Relaxed surfaces of Na2Si4O9 (P63/m)

Miller indices refer to the conventional cell with roughly a = 6.5 Å, c = 9.2 Å. A slab's termination, or an adsorbate's site, needn't be the most stable one. Unless it was free, the lattice is the bulk crystal's, which may come from another functional.

A (10-11) slab (12 Na, 54 O and 24 Si atoms), relaxed in r2SCAN+rVV10 with the first 37 atoms held:
90
Lattice="6.3571 0 0 3.1785 10.9927 0 0 0 28.8991" pbc="T T F"
O 3.867 3.96 11.701
Si 5.12 7.846 11.737
O 1.47 2.3 11.824
O 8.847 9.377 11.837
O 6.745 7.718 11.959
Na 3.179 0.043 12.175
O 5.274 1.963 12.406
O 2.399 5.724 12.66
O 0.78 0.096 12.888
Si 6.794 1.659 12.931
Na 6.357 5.08 12.969
O 4.647 8.701 13.006
Si 3.179 9.596 13.463
O 8.068 10.491 13.92
Na 3.179 3.12 13.956
Si 2.742 6.541 13.994
O 2.399 8.104 14.037
O 0.78 2.476 14.265
O 4.261 6.236 14.519
Na 6.357 8.157 14.75
O 2.791 0.481 14.966
O 1.708 5.9 15.101
O 3.867 9.815 15.089
Si 4.415 0.353 15.188
O 5.669 4.24 15.225
O 4.889 1.879 15.297
Si 6.357 2.721 15.845
Si 4.852 5.468 15.848
Si 4.684 10.967 15.842
O 1.468 3.563 16.394
O 0.688 1.202 16.466
Si 1.942 5.089 16.502
O 5.669 6.62 16.602
O 7.828 10.535 16.589
O 3.566 4.961 16.724
Na 3.179 8.278 16.94
O 5.274 10.199 17.171
O 2.188 5.327 7.596
Na 5.707 2.441 7.69
O 5.583 8.087 7.92
O 4.552 0.696 8.151
O 3.464 2.952 8.28
Na 6.626 6.168 8.306
Na 3.488 7.223 8.255
Si 2.879 4.415 8.669
Si 3.211 1.219 8.855
O 5.589 10.664 8.961
O 1.477 1.788 9.094
Si 5.917 9.089 9.083
Na 9.394 10.693 9.373
O 3.995 5.251 9.554
O 7.463 8.904 9.695
O 1.816 4.239 10.024
O 5.878 3.051 10.143
Si 1.129 2.79 10.294
O 4.898 8.645 10.35
O 3.666 1.531 10.483
O 2.51 6.927 10.545
Si 4.617 2.675 11.1
Si 8.031 8.218 11.076
Si 3.371 5.55 11.159
O 4.73 6.296 11.753
O 5.645 2.962 17.447
Na 3.318 2.518 17.526
O 7.089 8.333 17.616
Si 6.781 9.887 17.665
O 7.848 5.95 17.761
Si 6.384 6.82 18.265
Na 6.416 0.393 18.663
Si 5.902 3.74 18.834
O 5.7 5.31 18.845
O 4.911 7.629 18.769
O 6.91 10.795 18.999
O 2.837 9.136 19.184
O 0.995 3.32 19.549
O 4.614 3.091 19.678
Na 2.644 5.438 19.837
O 7.234 7.15 19.798
Si 4.2 8.466 19.917
Si 8.168 8.346 20.317
O 1.766 0.94 20.446
O 5.088 9.572 20.625
Si 6.339 10.687 20.574
Si 1.346 2.427 20.914
O 3.197 7.624 20.953
Si 4.453 2.402 21.148
O 7.423 9.47 21.156
O 4.142 0.85 21.307
O 2.841 3.058 21.504
O 6.128 2.522 21.646

A (11-22) slab (16 Na, 72 O and 32 Si atoms), relaxed in r2SCAN+rVV10 with the first 56 atoms held:
120
Lattice="11.0108 0 0 0 11.4431 0 0 0 27.3667" pbc="T T F"
Si 1.99 2.159 11.403
O 0.361 7.908 11.363
O 5.453 6.165 11.497
O 5.558 0.309 11.699
O 2.908 7.522 11.941
Na 7.341 3.88 12.028
Na 9.176 9.602 12.028
Si 4.888 1.715 12.069
O 3.269 1.585 12.263
Si 9.638 1.566 12.292
O 1.298 5.597 12.347
O 9.766 5.648 12.271
O 9.713 3.163 12.377
Si 0 4.38 12.362
Si 1.373 7.194 12.432
Si 5.505 10.101 12.362
O 1.245 3.112 12.453
O 7.742 7.175 12.461
Na 3.67 4.88 12.696
Si 6.122 7.045 12.655
Na 1.835 10.601 12.696
O 8.103 1.238 12.783
O 5.453 8.451 13.025
O 5.558 2.595 13.226
Si 9.021 6.6 13.32
O 10.65 0.852 13.361
O 4.208 10.554 13.492
O 6.75 10.503 13.568
O 9.766 7.934 13.799
O 1.298 7.883 13.875
Si 7.495 0.394 14.046
O 5.867 6.142 14.006
O 10.958 4.399 14.14
O 0.053 9.986 14.342
O 8.413 5.756 14.584
Na 1.835 2.114 14.671
Na 3.67 7.836 14.671
Si 10.394 11.392 14.712
O 4.26 3.882 14.914
Si 4.132 11.243 14.935
O 8.775 11.262 14.906
O 4.208 1.397 15.02
Si 5.505 2.614 15.005
O 6.803 3.831 14.99
Si 0 8.336 15.005
O 6.75 1.346 15.096
O 2.236 5.409 15.104
Si 6.878 5.428 15.075
Na 9.176 3.114 15.339
Si 0.617 5.279 15.298
Na 7.341 8.835 15.339
O 2.597 10.915 15.426
O 10.958 6.685 15.668
O 0.053 0.829 15.869
Si 3.515 4.834 15.963
O 5.144 10.529 16.004
Na 2.013 2.423 7.472
O 6.836 2.884 7.979
O 0.636 4.086 7.97
Na 5.805 0.869 8.207
O 4.055 2.32 8.229
Na 1.722 5.97 8.532
O 6.069 10.167 8.623
Si 7.568 3.969 8.75
O 0.064 7.681 8.814
O 10.958 1.765 9.006
O 9.145 3.889 8.966
Si 10.774 3.505 9.13
O 4.541 4.793 9.36
Si 4.154 3.198 9.519
O 6.991 5.235 9.548
O 6.269 7.594 9.52
O 3.895 7.067 9.561
Si 5.406 6.172 9.808
Si 6.088 9.217 9.835
O 10.951 10.29 9.781
Si 0.576 8.71 9.863
O 2.169 9.067 9.915
Si 10.98 0.473 10.012
Na 9.636 6.246 9.962
O 2.623 3.08 10.229
Si 3.396 8.227 10.542
O 0.035 4.204 10.567
O 5.148 2.694 10.753
O 4.543 9.359 10.84
O 9.671 0.713 10.93
O 1.277 0.755 10.957
O 6.837 9.608 11.237
O 9.679 8.829 16.13
O 4.228 6.239 16.41
O 6.845 6.28 16.437
O 0.962 9.078 16.527
O 0.358 4.3 16.613
O 5.47 2.79 16.799
Si 2.109 10.21 16.825
O 2.882 3.913 17.138
Na 6.88 0.748 17.405
Si 5.537 6.521 17.354
Si 10.428 9.22 17.531
O 3.336 9.37 17.452
Si 4.93 9.727 17.504
Si 0.099 0.822 17.559
O 5.565 8.147 17.586
O 9.525 1.759 17.819
Si 1.352 3.796 17.848
O 10.247 10.843 17.847
O 1.61 11.37 17.805
O 0.964 2.201 18.007
Si 5.742 3.489 18.236
O 7.371 3.105 18.401
O 5.558 5.229 18.361
Si 8.948 3.025 18.616
O 5.442 10.756 18.553
O 10.447 8.27 18.744
Na 3.783 1.024 18.835
O 1.451 4.674 19.138
Na 10.711 6.125 19.16
O 4.869 2.908 19.397
O 9.68 4.11 19.388
Na 3.492 4.57 19.895

A (10-13) slab (16 Na, 72 O and 32 Si atoms), relaxed in r2SCAN+rVV10 with the first 51 atoms held:
120
Lattice="6.3571 0 0 3.1785 19.0608 0 0 0 25.8911" pbc="T T F"
O 1.468 5.205 10.911
O 9.148 17.54 10.882
O 1.708 7.875 10.96
Na 6.357 13.785 10.994
Si 4.415 17.318 11.01
O 2.399 10.315 11.14
O 3.958 0.557 11.272
Na 6.357 1.269 11.326
Si 4.852 7.127 11.39
Si 3.179 11.895 11.389
Si 7.862 16.663 11.387
Na 3.179 3.46 11.452
O 5.577 4.172 11.506
O 3.958 13.475 11.637
Si 1.942 6.472 11.768
Na 6.357 10.005 11.784
O 4.649 15.915 11.818
O 3.566 6.25 11.896
O 4.889 18.585 11.867
O 8.068 12.442 12.232
O 8.453 15.333 12.153
Si 3.615 14.806 12.457
O 7.045 17.414 12.541
O 5.669 7.748 12.619
Si 6.357 19.04 12.763
O 3.867 11.271 12.906
O 2.49 1.605 12.985
Si 5.921 4.213 13.069
O 1.468 6.578 13.294
O 1.083 3.686 13.372
O 5.969 12.769 13.63
O 4.647 0.434 13.659
O 4.887 3.104 13.708
Na 3.179 9.015 13.742
Si 7.594 12.548 13.758
O 5.577 5.545 13.889
O 3.958 14.847 14.02
Si 1.673 2.356 14.139
Si 6.357 7.124 14.137
Si 4.684 11.892 14.135
Na 6.357 15.56 14.074
Na 3.179 17.75 14.2
O 5.577 18.462 14.254
O 7.137 8.704 14.385
Si 5.12 1.701 14.516
Na 3.179 5.234 14.532
O 0.388 1.479 14.644
O 7.828 11.145 14.566
O 8.068 13.814 14.615
O 5.274 10.562 14.902
O 4.889 7.671 14.98
Na 2.756 3.584 6.401
O 4.748 2.904 6.599
O 6.147 16.646 7.322
O 7.824 11.999 7.48
Na 4.601 18.663 7.524
O 0.715 2.315 7.686
O 5.03 11.686 7.86
Si 5.5 2.866 7.955
Si 6.394 12.556 8.13
Na 5.451 7.068 8.267
O 2.821 3.783 8.6
O 5.644 9.176 8.641
O 6.127 13.981 8.649
O 5.803 4.368 8.702
Na 3.866 14.097 8.727
O 2.503 9.68 8.799
Si 6.444 16.975 8.8
Si 1.779 2.661 8.905
Si 1.966 11.243 8.88
O 7.334 18.372 8.913
Si 5.287 10.598 9.129
O 2.387 1.155 9.197
O 4.975 1.819 9.184
O 6.784 11.409 9.516
O 4.948 17.305 9.498
Si 3.884 0.71 9.66
O 2.715 12.374 9.751
O 7.107 16.098 10.068
O 0.898 3.022 10.228
Si 6.448 4.617 10.203
O 5.702 6.271 10.309
Si 2.715 9.004 10.325
O 4.624 11.082 10.521
O 4.161 8.356 10.576
Si 6.792 10.055 15.148
O 3.877 12.657 15.285
O 2.291 3.107 15.419
O 6.993 6.566 15.712
Si 2.986 14.174 15.678
O 8.352 15.873 15.666
Si 5.933 18.649 15.871
O 4.768 1.822 16.091
O 4.222 4.203 16.169
Na 6.47 4.47 16.181
O 2.832 7.845 16.375
O 4.391 14.974 16.409
O 7.382 18.087 16.446
O 4.664 17.784 16.463
O 2.548 1.045 16.649
Si 3.367 2.58 16.587
Si 4.436 7.641 16.555
O 7.212 10.036 16.703
Si 1.544 7.053 16.947
Na 2.958 11.404 16.888
Si 7.81 16.522 17.014
O 2.302 13.602 17.075
Na 6.176 0.148 17.239
Si 4.558 16.312 17.206
O 4.979 8.884 17.419
Si 3.568 4.929 17.453
O 2.07 5.571 17.5
O 4.556 6.254 17.534
O 6.259 16.188 17.702
O 2.948 16.714 17.892
Si 6.448 9.378 18.028
O 3.242 3.361 18.078
O 7.218 7.89 18.138
Na 6.957 12.664 18.203
O 6.45 10.471 19.12

A (10-14) slab (20 Na, 90 O and 40 Si atoms), relaxed in r2SCAN+rVV10 with the first 58 atoms held:
150
Lattice="6.3571 0 0 0 23.9892 0 0 0 26.343" pbc="T T F"
O 2.791 2.499 11.131
Si 4.415 2.264 11.233
Na 0 18.899 11.164
O 2.49 10.417 11.395
O 3.958 22.363 11.416
Si 1.505 1.57 11.532
O 5.669 16.562 11.735
O 0.78 4.519 11.756
Si 5.921 12.998 11.777
O 4.649 0.778 11.875
Na 3.179 5.22 11.892
O 4.647 9.177 11.93
O 1.71 21.269 11.888
O 1.083 12.441 12.018
O 2.096 0.161 12.141
O 4.889 3.424 12.229
Na 0 7.381 12.268
O 4.887 11.824 12.285
O 1.468 15.322 12.271
O 2.399 8.083 12.403
O 3.867 20.029 12.424
Si 3.615 23.592 12.382
Si 1.673 11.032 12.627
O 5.577 14.227 12.744
O 0.688 2.184 12.765
Si 5.12 10.337 12.927
O 0.388 10.103 13.028
Na 3.179 17.691 12.995
Si 0 3.774 13.172
Si 0 15.768 13.172
Na 3.179 13.845 13.348
O 5.969 21.434 13.315
Si 1.237 21.199 13.416
O 5.669 5.363 13.578
O 0.78 17.309 13.599
Si 4.684 20.505 13.716
O 2.49 11.508 13.919
O 3.958 23.454 13.94
Si 2.742 7.944 13.961
Na 0 0.166 14.075
O 1.468 4.123 14.114
O 4.889 16.215 14.072
O 1.47 19.713 14.058
O 4.261 7.387 14.202
O 5.274 19.096 14.325
O 1.71 22.36 14.413
Na 3.179 2.328 14.451
O 1.708 6.77 14.468
O 4.647 10.268 14.455
O 5.577 3.029 14.587
O 0.688 14.975 14.608
Si 0.437 18.539 14.566
Si 4.852 5.978 14.811
O 2.399 9.174 14.927
O 3.867 21.12 14.948
Si 1.942 5.284 15.11
O 3.566 5.049 15.212
Na 0 12.638 15.179
O 1.343 21.236 7.089
Na 6.011 16.277 7.233
Na 1.473 0.124 7.273
O 1.55 7.38 7.385
Na 6.073 8.426 7.362
O 4.895 20.756 7.418
O 0.196 1.82 7.528
O 6.32 13.725 7.528
Si 6.205 21.661 7.747
O 5.612 18.24 8.112
O 6.094 23.11 8.236
O 2.424 18.922 8.32
O 3.85 6.667 8.426
Si 1.863 20.46 8.46
Na 3.492 4.267 8.637
Si 5.176 19.628 8.635
Si 2.288 7.224 8.736
Si 0.103 2.209 9.016
Si 6.32 14.009 9.04
O 0.287 20.503 9.075
O 0.991 3.577 9.281
O 5.588 15.47 9.299
O 6.031 7.985 9.5
O 2.599 21.409 9.495
Si 4.942 6.88 9.644
O 4.942 2.446 9.695
O 2.589 8.589 9.665
O 5.507 5.331 9.803
O 1.796 5.969 9.8
O 1.453 14.165 9.781
Si 2.591 18.093 9.752
O 1.633 16.777 9.927
O 4.037 17.452 10.001
O 4.484 20.004 10.047
Na 3.134 12.241 10.121
O 0.72 1.156 10.178
Si 0.655 4.875 10.192
O 5.554 13.065 10.184
Si 4.764 16.117 10.506
Na 6.284 22.78 10.568
Si 1.947 15.381 10.737
O 3.548 15.095 10.905
O 2.203 19.162 10.861
O 4.068 7.096 11.001
Si 3.17 20.783 11.029
Si 3.262 8.679 11.157
Si 3.096 22.858 15.186
O 2.289 0.451 15.342
Si 3.187 10.753 15.314
O 2.809 16.442 15.438
O 4.154 12.375 15.482
Si 4.41 16.156 15.606
Na 0.073 8.757 15.775
Si 1.594 15.42 15.837
Si 5.702 2.673 16.152
O 5.637 6.392 16.165
O 0.803 18.472 16.159
Na 3.223 19.296 16.222
O 1.873 11.533 16.296
O 2.32 14.085 16.342
O 4.724 14.76 16.416
O 4.561 1.579 16.543
O 0.85 2.217 16.54
O 1.415 5.101 16.648
Si 3.766 13.444 16.591
O 4.904 17.372 16.562
Si 1.415 0.668 16.699
O 3.768 22.948 16.678
O 3.758 10.128 16.848
O 0.326 23.552 16.843
O 0.769 16.067 17.044
O 5.366 3.971 17.062
Si 6.255 5.339 17.327
O 6.07 11.033 17.268
Si 0.037 17.528 17.303
Si 4.069 0.323 17.607
Na 2.865 3.28 17.706
Si 1.181 11.909 17.709
O 2.507 0.881 17.917
Si 4.494 11.077 17.883
O 3.933 12.614 18.023
O 0.263 8.427 18.107
O 0.745 13.296 18.231
Si 0.152 9.876 18.596
O 6.161 5.728 18.815
O 0.037 17.812 18.815
O 1.462 10.781 18.925
O 4.807 0.168 18.958
Na 0.284 23.111 18.981
Na 4.884 7.423 19.07
Na 0.346 15.26 19.11
O 5.014 10.301 19.254
